Relaxed structures: Fm-3m RbBr(100) on Ibam Na3AgO2(001)

5 cells of RbBr(100) on 2 of Na3AgO2(001), with [031] along [010]; the film is strained by −0.4% and −0.6% in the plane and +0.4% along its normal. The learned potential PET-MAD placed the film on the substrate, for up to three pairs of terminations. DFT then relaxed up to 6 Å on each side of the interface, with the rest of the substrate held and the rest of the film rigid, and the same atoms of each slab alone.

The interface (32 Ag, 30 Br, 96 Na, 64 O and 30 Rb atoms), relaxed in r2SCAN+rVV10:
252
Lattice="0 10.7751 0 -10.795 0 0 0 0 56" pbc="T T F"
Na -8.101 5.378 6.795
Na -2.703 5.378 6.795
Na -5.909 2.129 6.932
Na -0.512 2.129 6.932
Na -10.286 8.637 6.931
Na -4.889 8.637 6.931
Ag -8.097 10.773 7.923
Ag -2.7 10.773 7.923
O -6.842 3.946 8.012
O -1.445 3.946 8.012
Ag -5.398 5.383 7.962
Ag -0.001 5.383 7.962
O -9.355 6.82 8.01
O -3.957 6.82 8.01
O -9.575 1.415 8.095
O -4.177 1.415 8.095
O -6.618 9.36 8.096
O -1.221 9.36 8.096
Na -8.111 8.188 9.347
Na -2.713 8.188 9.347
Na -5.397 -0.001 9.433
Na 0.001 -0.001 9.433
Na -8.08 2.579 9.351
Na -2.682 2.579 9.351
Na -10.736 2.81 9.534
Na -5.338 2.81 9.534
Na -8.095 5.384 9.54
Na -2.698 5.384 9.54
Na -5.456 7.962 9.535
Na -0.058 7.962 9.535
O -6.62 1.472 10.903
O -1.222 1.472 10.903
O -9.296 3.943 10.921
O -3.899 3.943 10.921
Ag -5.398 5.388 10.924
Ag 0 5.388 10.924
O -6.897 6.83 10.921
O -1.5 6.83 10.921
O -9.574 9.299 10.901
O -4.176 9.299 10.901
Ag -8.096 10.772 10.889
Ag -2.698 10.772 10.889
Na -5.397 0 12.362
Na 0 0 12.362
Na -8.096 2.587 12.362
Na -2.699 2.587 12.362
Na -5.397 2.801 12.362
Na 0 2.801 12.362
Na -8.096 5.388 12.362
Na -2.699 5.388 12.362
Na -5.397 7.974 12.362
Na 0 7.974 12.362
Na -8.096 8.189 12.362
Na -2.699 8.189 12.362
Ag -8.096 0 13.82
Ag -2.699 0 13.82
O -9.583 1.462 13.82
O -4.186 1.462 13.82
O -6.884 3.925 13.82
O -1.487 3.925 13.82
Ag -5.397 5.388 13.82
Ag 0 5.388 13.82
O -9.308 6.85 13.82
O -3.911 6.85 13.82
O -6.609 9.313 13.82
O -1.212 9.313 13.82
Na -5.397 0 15.278
Na 0 0 15.278
Na -8.096 2.587 15.278
Na -2.699 2.587 15.278
Na -5.397 2.801 15.278
Na 0 2.801 15.278
Na -8.096 5.388 15.278
Na -2.699 5.388 15.278
Na -5.397 7.974 15.278
Na 0 7.974 15.278
Na -8.096 8.189 15.278
Na -2.699 8.189 15.278
Ag -8.096 0 16.736
Ag -2.699 0 16.736
O -6.609 1.462 16.736
O -1.212 1.462 16.736
O -9.308 3.925 16.736
O -3.911 3.925 16.736
Ag -5.397 5.388 16.736
Ag 0 5.388 16.736
O -6.884 6.85 16.736
O -1.487 6.85 16.736
O -9.583 9.313 16.736
O -4.186 9.313 16.736
Na -5.397 0 18.194
Na 0 0 18.194
Na -8.096 2.587 18.194
Na -2.699 2.587 18.194
Na -5.397 2.801 18.194
Na 0 2.801 18.194
Na -8.096 5.388 18.194
Na -2.699 5.388 18.194
Na -5.397 7.974 18.194
Na 0 7.974 18.194
Na -8.096 8.189 18.194
Na -2.699 8.189 18.194
Ag -8.096 0 19.652
Ag -2.699 0 19.652
O -9.583 1.462 19.652
O -4.186 1.462 19.652
O -6.884 3.925 19.652
O -1.487 3.925 19.652
Ag -5.397 5.388 19.652
Ag 0 5.388 19.652
O -9.308 6.85 19.652
O -3.911 6.85 19.652
O -6.609 9.313 19.652
O -1.212 9.313 19.652
Na -5.397 0 21.11
Na 0 0 21.11
Na -8.096 2.587 21.11
Na -2.699 2.587 21.11
Na -5.397 2.801 21.11
Na 0 2.801 21.11
Na -8.096 5.388 21.11
Na -2.699 5.388 21.11
Na -5.397 7.974 21.11
Na 0 7.974 21.11
Na -8.096 8.189 21.11
Na -2.699 8.189 21.11
Ag -8.096 0 22.568
Ag -2.699 0 22.568
O -6.609 1.462 22.568
O -1.212 1.462 22.568
O -9.308 3.925 22.568
O -3.911 3.925 22.568
Ag -5.397 5.388 22.568
Ag 0 5.388 22.568
O -6.884 6.85 22.568
O -1.487 6.85 22.568
O -9.583 9.313 22.568
O -4.186 9.313 22.568
Na -5.397 0 24.026
Na 0 0 24.026
Na -8.096 2.587 24.026
Na -2.699 2.587 24.026
Na -5.397 2.801 24.026
Na 0 2.801 24.026
Na -8.096 5.388 24.026
Na -2.699 5.388 24.026
Na -5.397 7.974 24.026
Na 0 7.974 24.026
Na -8.096 8.189 24.026
Na -2.699 8.189 24.026
O -9.572 1.442 25.436
O -1.221 9.331 25.434
Ag -2.719 0.005 25.46
O -4.22 1.458 25.495
O -6.869 3.918 25.529
O -1.498 3.918 25.497
Ag -5.399 5.383 25.534
Ag 0.001 5.391 25.496
O -3.93 6.849 25.521
O -9.294 6.862 25.508
O -6.578 9.314 25.503
Ag -8.075 10.768 25.464
Na -0.006 0.001 26.801
Na -8.148 2.562 26.875
Na -2.782 2.56 26.889
Na -0.013 2.77 26.947
Na -8.022 8.22 26.903
Na -2.642 8.203 26.87
Na -5.391 10.772 26.866
Na -8.083 5.402 27.024
Na -2.714 5.366 27.006
Na -10.785 8.013 26.963
Na -5.402 2.834 27.13
Na -5.394 7.922 27.125
O -1.277 1.368 28.211
O -1.412 6.818 28.244
O -9.547 9.431 28.247
O -9.383 3.936 28.261
Ag -8.102 0.062 28.434
Ag -10.793 5.383 28.408
Ag -2.698 10.708 28.418
O -6.653 1.488 28.482
O -3.886 3.963 28.533
O -4.109 9.242 28.457
Ag -5.403 5.379 28.596
O -6.912 6.805 28.552
Na -1.846 3.195 29.378
Na -8.931 7.608 29.402
Na -7.695 3.326 29.488
Na -3.128 7.362 29.466
Na -0.005 0.065 29.574
Na -5.416 10.691 29.583
Rb -4.424 3.201 31.318
Rb -6.361 7.316 31.448
Br -0.97 1.966 31.91
Rb -10.745 5.273 31.976
Br -9.72 8.564 31.997
Br -3.176 6.333 32.107
Rb -8.48 0.927 32.226
Br -7.549 4.169 32.162
Rb -2.209 9.578 32.181
Br -5.348 10.638 32.297
Rb -1.086 2.032 35.44
Br -4.29 3.068 35.382
Br -10.762 5.239 35.419
Br -6.44 7.413 35.373
Br -8.634 0.941 35.525
Rb -7.485 4.191 35.514
Rb -3.242 6.288 35.484
Rb -9.648 8.449 35.471
Br -2.097 9.54 35.5
Rb -5.361 10.629 35.585
Rb -8.605 0.929 38.902
Br -1.049 2.007 38.902
Rb -4.287 3.084 38.902
Br -7.526 4.162 38.902
Rb -10.764 5.239 38.902
Br -3.208 6.317 38.902
Rb -6.446 7.394 38.902
Br -9.685 8.472 38.902
Rb -2.128 9.549 38.902
Br -5.367 10.627 38.902
Br -8.605 0.929 42.343
Rb -1.049 2.007 42.343
Br -4.287 3.084 42.343
Rb -7.526 4.162 42.343
Br -10.764 5.239 42.343
Rb -3.208 6.317 42.343
Br -6.446 7.394 42.343
Rb -9.685 8.472 42.343
Br -2.128 9.549 42.343
Rb -5.367 10.627 42.343
Rb -8.593 0.936 45.79
Br -1.053 2.005 45.783
Rb -4.275 3.091 45.79
Br -7.53 4.16 45.783
Rb -10.752 5.246 45.79
Br -3.212 6.315 45.783
Rb -6.434 7.401 45.79
Br -9.689 8.47 45.783
Rb -2.116 9.556 45.79
Br -5.371 10.625 45.783
Br -8.605 0.925 49.215
Rb -1.047 2.005 49.213
Br -4.287 3.08 49.215
Rb -7.524 4.16 49.213
Br -10.764 5.235 49.215
Rb -3.206 6.314 49.213
Br -6.446 7.39 49.215
Rb -9.683 8.47 49.213
Br -2.128 9.545 49.215
Rb -5.365 10.625 49.213

The strained slab of Fm-3m RbBr(100) alone (30 Br and 30 Rb atoms), relaxed in r2SCAN+rVV10:
60
Lattice="0 10.7751 0 -10.795 0 0 0 0 30.24" pbc="T T F"
Br -1.047 1.986 6.534
Rb -4.286 3.063 6.547
Br -7.534 4.141 6.539
Rb -10.767 5.22 6.548
Br -3.207 6.301 6.534
Rb -6.45 7.375 6.54
Br -9.689 8.454 6.539
Br -5.369 10.609 6.525
Rb -8.607 0.905 6.571
Rb -2.125 9.532 6.559
Rb -1.056 1.992 9.948
Rb -5.369 10.615 9.948
Br -8.61 0.916 9.973
Br -4.293 3.068 9.958
Rb -7.525 4.152 9.958
Br -10.769 5.223 9.966
Rb -3.213 6.298 9.956
Br -6.448 7.384 9.958
Rb -9.683 8.453 9.952
Br -2.132 9.533 9.968
Rb -8.618 0.918 13.402
Br -1.061 1.995 13.402
Rb -4.3 3.073 13.402
Br -7.538 4.15 13.402
Rb -10.777 5.228 13.402
Br -3.22 6.305 13.402
Rb -6.459 7.383 13.402
Br -9.697 8.46 13.402
Rb -2.141 9.538 13.402
Br -5.379 10.615 13.402
Br -8.618 0.918 16.843
Rb -1.061 1.995 16.843
Br -4.3 3.073 16.843
Rb -7.538 4.15 16.843
Br -10.777 5.228 16.843
Rb -3.22 6.305 16.843
Br -6.459 7.383 16.843
Rb -9.697 8.46 16.843
Br -2.141 9.538 16.843
Rb -5.379 10.615 16.843
Rb -8.606 0.924 20.29
Br -1.065 1.993 20.284
Rb -4.288 3.079 20.29
Br -7.542 4.148 20.284
Rb -10.765 5.234 20.29
Br -3.224 6.303 20.284
Rb -6.447 7.389 20.29
Br -9.701 8.458 20.284
Rb -2.129 9.544 20.29
Br -5.383 10.613 20.284
Br -8.617 0.913 23.715
Rb -1.06 1.993 23.713
Br -4.299 3.068 23.715
Rb -7.537 4.148 23.713
Br -10.776 5.223 23.715
Rb -3.219 6.303 23.713
Br -6.458 7.378 23.715
Rb -9.696 8.458 23.713
Br -2.14 9.534 23.715
Rb -5.378 10.613 23.713
